Relaxed crystal structures

CaPdF6 (R-3), relaxed in PBE0:
{"group": "R-3", "cell": {"a": 5.489, "c": 14.429}, "sites": [["Ca", "3a", 0, 0, 0], ["Pd", "3b", 0, 0, 0.5], ["F", "18f", 0.0352, 0.4053, 0.2428]]}

CaZn2F6 (Pbcn), relaxed in r2SCAN:
{"group": "Pbcn", "cell": {"a": 14.91, "b": 5.513, "c": 5.318}, "sites": [["Ca", "4c", 0, 0.2263, 0.75], ["Zn", "8d", 0.1702, 0.3294, 0.3241], ["F", "8d", 0.0848, 0.0797, 0.4286], ["F", "8d", 0.0876, 0.4388, 0.0378], ["F", "8d", 0.2621, 0.1228, 0.1622]]}

Rb4Ca3F10 (I4/mmm), relaxed in r2SCAN:
{"group": "I4/mmm", "cell": {"a": 4.438, "c": 31.757}, "sites": [["Rb", "4e", 0, 0, 0.2961], ["Rb", "4e", 0, 0, 0.4306], ["Ca", "2a", 0, 0, 0], ["Ca", "4e", 0, 0, 0.1405], ["F", "4c", 0, 0.5, 0], ["F", "4e", 0, 0, 0.0701], ["F", "4e", 0, 0, 0.2105], ["F", "8g", 0, 0.5, 0.1393]]}

CaPdF4 (I4/mcm), relaxed in r2SCAN:
{"group": "I4/mcm", "cell": {"a": 5.457, "c": 10.677}, "sites": [["Ca", "4a", 0, 0, 0.25], ["Pd", "4d", 0, 0.5, 0], ["F", "16l", 0.2153, 0.7153, 0.1269]]}
